Relaxed structures: I4/mmm In(110) on Pm-3n V3Sn(100)

9 cells of In(110) on 4 of V3Sn(100), with [1-1-1] along [010]; the film is strained by −0.7% and −1.6% in the plane and +2.8% along its normal. The learned potential PET-MAD placed the film on the substrate, for up to three pairs of terminations. DFT then relaxed up to 6 Å on each side of the interface, with the rest of the substrate held and the rest of the film rigid, and the same atoms of each slab alone.

The interface (In45Sn20V60), relaxed in r2SCAN+rVV10:
125
Lattice="9.8552 0 0 0 9.8552 0 0 0 35.84" pbc="T T F"
Sn 2.459 2.446 6.778
Sn 7.386 2.446 6.778
Sn 2.459 7.374 6.778
Sn 7.386 7.374 6.778
V 0.949 4.91 6.992
V 3.971 4.912 6.992
V 5.876 4.91 6.992
V 8.898 4.912 6.992
V 0.949 9.838 6.992
V 3.971 9.839 6.992
V 5.876 9.838 6.992
V 8.898 9.839 6.992
V 4.924 2.452 8.109
V 9.852 2.452 8.109
V 4.924 7.38 8.109
V 9.852 7.38 8.109
V 2.459 3.655 9.343
V 7.387 3.655 9.343
V 2.459 8.583 9.343
V 7.387 8.583 9.343
V 2.459 1.254 9.352
V 7.386 1.254 9.352
V 2.459 6.181 9.352
V 7.386 6.181 9.352
Sn 4.925 4.913 9.478
Sn 9.852 4.913 9.478
Sn 4.925 9.841 9.478
Sn 9.852 9.841 9.478
V -0.001 2.45 10.588
V 4.927 2.45 10.588
V -0.001 7.378 10.588
V 4.927 7.378 10.588
V 1.232 0 11.851
V 3.696 0 11.851
V 6.16 0 11.851
V 8.623 0 11.851
Sn 2.464 2.464 11.851
Sn 7.391 2.464 11.851
V 1.232 4.928 11.851
V 3.696 4.928 11.851
V 6.16 4.928 11.851
V 8.623 4.928 11.851
Sn 2.464 7.391 11.851
Sn 7.391 7.391 11.851
V 0.001 2.464 13.091
V 4.929 2.481 13.094
V 0 7.368 13.062
V 4.928 7.416 13.077
Sn 9.851 9.851 14.22
Sn 4.927 0.027 14.325
V 2.461 1.271 14.35
V 2.465 3.682 14.319
V 7.393 3.686 14.319
Sn 0.002 4.916 14.287
Sn 4.932 4.958 14.298
V 2.457 6.172 14.316
V 7.406 6.18 14.331
V 2.474 8.639 14.261
V 7.382 8.633 14.273
V 7.398 1.27 14.352
V 0.022 2.444 15.624
V 4.947 2.5 15.636
V 4.931 7.416 15.633
V 9.852 7.393 15.596
V 8.695 0.03 16.625
V 1.217 0.051 16.576
V 1.196 5.011 16.726
V 8.664 5.034 16.727
Sn 2.48 7.467 16.727
V 3.755 0.073 16.825
V 6.14 0.088 16.789
V 3.754 4.995 16.761
V 6.116 4.985 16.768
Sn 7.375 7.478 16.762
Sn 2.453 2.526 16.879
Sn 7.452 2.52 16.878
V 4.954 2.037 17.98
V 4.921 6.907 18.049
V 9.852 6.957 17.999
V 0.036 1.619 18.08
In 9.822 4.162 19.19
In 1.581 9.121 19.168
In 2.372 5.922 19.263
In 7.423 5.987 19.342
In 8.275 9.223 19.278
In 4.92 4.386 19.353
In 5.019 9.472 19.382
In 2.829 2.034 19.945
In 7.088 2.151 19.949
In 9.825 7.042 21.14
In 4.183 7.214 21.223
In 0.015 1.61 21.32
In 6.966 8.176 21.768
In 1.834 4.385 22.039
In 8.363 4.362 22.047
In 1.991 9.104 22.068
In 5.031 1.164 22.152
In 5.228 4.493 22.273
In 0.274 2.969 24.506
In 3.559 2.969 24.506
In 6.844 2.969 24.506
In 0.274 6.255 24.506
In 3.559 6.255 24.506
In 6.844 6.255 24.506
In 0.274 9.54 24.506
In 3.559 9.54 24.506
In 6.844 9.54 24.506
In 1.916 1.318 26.87
In 5.201 1.318 26.87
In 8.486 1.318 26.87
In 1.916 4.603 26.87
In 5.201 4.603 26.87
In 8.486 4.603 26.87
In 1.916 7.888 26.87
In 5.201 7.888 26.87
In 8.486 7.888 26.87
In 0.274 2.965 29.252
In 3.559 2.965 29.252
In 6.844 2.965 29.252
In 0.274 6.25 29.252
In 3.559 6.25 29.252
In 6.844 6.25 29.252
In 0.274 9.535 29.252
In 3.559 9.535 29.252
In 6.844 9.535 29.252

The strained slab of I4/mmm In(110) alone (In45), relaxed in r2SCAN+rVV10:
45
Lattice="9.8552 0 0 0 9.8552 0 0 0 23.04" pbc="T T F"
In 0.292 3.05 6.521
In 3.577 3.05 6.521
In 6.862 3.05 6.521
In 0.292 6.335 6.521
In 3.577 6.335 6.521
In 6.862 6.335 6.521
In 0.292 9.62 6.521
In 3.577 9.62 6.521
In 6.862 9.62 6.521
In 1.936 1.408 9.053
In 5.221 1.408 9.053
In 8.506 1.408 9.053
In 1.936 4.693 9.053
In 5.221 4.693 9.053
In 8.506 4.693 9.053
In 1.936 7.978 9.053
In 5.221 7.978 9.053
In 8.506 7.978 9.053
In 0.294 3.051 11.52
In 3.579 3.051 11.52
In 6.864 3.051 11.52
In 0.294 6.336 11.52
In 3.579 6.336 11.52
In 6.864 6.336 11.52
In 0.294 9.621 11.52
In 3.579 9.621 11.52
In 6.864 9.621 11.52
In 1.937 1.4 13.884
In 5.222 1.4 13.884
In 8.507 1.4 13.884
In 1.937 4.685 13.884
In 5.222 4.685 13.884
In 8.507 4.685 13.884
In 1.937 7.97 13.884
In 5.222 7.97 13.884
In 8.507 7.97 13.884
In 0.294 3.046 16.266
In 3.579 3.046 16.266
In 6.864 3.046 16.266
In 0.294 6.332 16.266
In 3.579 6.332 16.266
In 6.864 6.332 16.266
In 0.294 9.617 16.266
In 3.579 9.617 16.266
In 6.864 9.617 16.266

The interface (In45Sn20V60), relaxed in r2SCAN+rVV10:
125
Lattice="9.8552 0 0 0 9.8552 0 0 0 35.84" pbc="T T F"
V 4.902 2.463 6.549
V 9.83 2.463 6.549
V 4.902 7.391 6.549
V 9.83 7.391 6.549
Sn 0.005 4.926 7.475
Sn 4.933 4.926 7.475
Sn 0.005 9.854 7.475
Sn 4.933 9.854 7.475
V 2.467 1.407 7.625
V 7.395 1.407 7.625
V 2.467 3.518 7.615
V 7.395 3.518 7.615
V 2.467 6.334 7.625
V 7.395 6.334 7.625
V 2.467 8.445 7.615
V 7.395 8.445 7.615
V 0.009 2.462 8.739
V 4.937 2.462 8.739
V 0.009 7.39 8.739
V 4.937 7.39 8.739
V 1.228 0.002 10.059
V 3.714 0.003 10.054
V 6.156 0.002 10.059
V 8.641 0.003 10.054
Sn 2.473 2.466 10.104
Sn 7.401 2.466 10.104
V 1.228 4.93 10.059
V 3.714 4.931 10.054
V 6.156 4.93 10.059
V 8.641 4.931 10.054
Sn 2.473 7.393 10.104
Sn 7.401 7.393 10.104
V 0.009 2.465 11.302
V 4.936 2.465 11.302
V 0.009 7.392 11.302
V 4.936 7.392 11.302
Sn 0 0 12.515
Sn 4.928 0 12.515
V 2.464 1.232 12.515
V 7.391 1.232 12.515
V 2.464 3.696 12.515
V 7.391 3.696 12.515
Sn 0 4.928 12.515
Sn 4.928 4.928 12.515
V 2.464 6.16 12.515
V 7.391 6.16 12.515
V 2.464 8.623 12.515
V 7.391 8.623 12.515
V 4.925 2.464 13.748
V 0.002 2.464 13.76
V 0.003 7.391 13.765
V 4.936 7.391 13.767
Sn 2.461 2.463 14.946
Sn 7.391 2.463 14.928
V 1.234 -0.001 14.999
V 3.691 0.005 14.985
V 6.163 0.001 14.976
V 8.622 0.002 14.993
V 1.235 4.927 14.997
V 3.691 4.921 14.985
V 6.163 4.926 14.976
V 8.621 4.924 14.991
Sn 2.471 7.391 14.957
Sn 7.395 7.391 14.969
V 4.928 2.464 16.179
V 9.852 2.461 16.198
V 0 7.391 16.231
V 4.942 7.391 16.236
V 7.384 1.257 17.34
V 7.383 3.669 17.339
V 2.465 1.255 17.376
V 2.466 3.671 17.376
Sn 9.845 4.925 17.433
Sn 4.937 4.958 17.409
V 2.446 6.126 17.367
V 7.405 6.145 17.401
V 7.404 8.635 17.402
V 2.446 8.653 17.367
Sn 4.937 9.825 17.408
Sn 9.844 9.854 17.438
In 4.863 2.462 18.969
In 0.084 2.465 19.071
In 0.336 7.387 19.154
In 4.109 7.394 19.262
In 6.938 7.393 19.897
In 2.598 0.199 20.006
In 7.344 0.47 20.008
In 7.355 4.461 20.004
In 2.593 4.732 20.009
In 0.111 5.371 21.663
In 0.109 9.448 21.662
In 1.724 2.468 21.889
In 5.014 2.561 21.876
In 5.017 5.655 21.892
In 5.011 9.266 21.906
In 8.358 2.47 21.974
In 2.429 7.421 22.157
In 7.888 7.418 22.581
In 3.232 2.492 24.653
In 6.517 2.492 24.653
In 9.802 2.492 24.653
In 3.232 5.777 24.653
In 6.517 5.777 24.653
In 9.802 5.777 24.653
In 3.232 9.062 24.653
In 6.517 9.062 24.653
In 9.802 9.062 24.653
In 1.589 0.841 27.017
In 4.874 0.841 27.017
In 8.159 0.841 27.017
In 1.589 4.126 27.017
In 4.874 4.126 27.017
In 8.159 4.126 27.017
In 1.589 7.411 27.017
In 4.874 7.411 27.017
In 8.159 7.411 27.017
In 3.232 2.488 29.399
In 6.517 2.488 29.399
In 9.802 2.488 29.399
In 3.232 5.773 29.399
In 6.517 5.773 29.399
In 9.802 5.773 29.399
In 3.232 9.058 29.399
In 6.517 9.058 29.399
In 9.802 9.058 29.399
